Relaxed structures from a DFT study of gaseous MgH(OEt); name: ethoxohydridomagnesium

They can include metastable forms and fragments. An ion may have rearranged or come apart. Learned potentials proposed many of the starting structures.

The neutral form of MgH(OEt) (2 C, 6 H, 1 Mg and 1 O atoms, singlet), relaxed in ωB97X-D3(BJ):
10
pbc="F F F"
Mg -2.295 0.653 1.021
H -3.603 1.46 1.722
C 1.323 0.232 -0.431
C 0.195 -0.781 -0.276
O -0.938 -0.212 0.287
H 1.601 0.643 0.544
H 2.209 -0.232 -0.876
H 1.006 1.058 -1.075
H 0.547 -1.617 0.347
H -0.045 -1.205 -1.263

The cation of MgH(OEt) (2 C, 6 H, 1 Mg and 1 O atoms, charge +1, doublet), relaxed in ωB97X-D3(BJ):
10
pbc="F F F"
Mg -1.163 1.68 -1.602
H -2.374 2.711 -2.06
C 0.039 -0.691 1.14
C 0.789 -0.422 -0.136
O 0.249 0.441 -1.016
H -0.945 -1.116 0.93
H 0.593 -1.406 1.751
H -0.083 0.227 1.72
H 1.85 -0.085 0.005
H 1.045 -1.338 -0.732

The anion of MgH(OEt) (2 C, 6 H, 1 Mg and 1 O atoms, charge -1, doublet), relaxed in ωB97X-D3(BJ):
10
pbc="F F F"
Mg -1.87 0.524 1.836
H -3.524 1.154 1.671
C 1.089 0.233 -0.916
C 0.295 -0.668 0.035
O -0.927 -0.125 0.358
H 1.282 1.199 -0.44
H 2.05 -0.221 -1.191
H 0.51 0.415 -1.827
H 0.921 -0.856 0.929
H 0.172 -1.654 -0.456
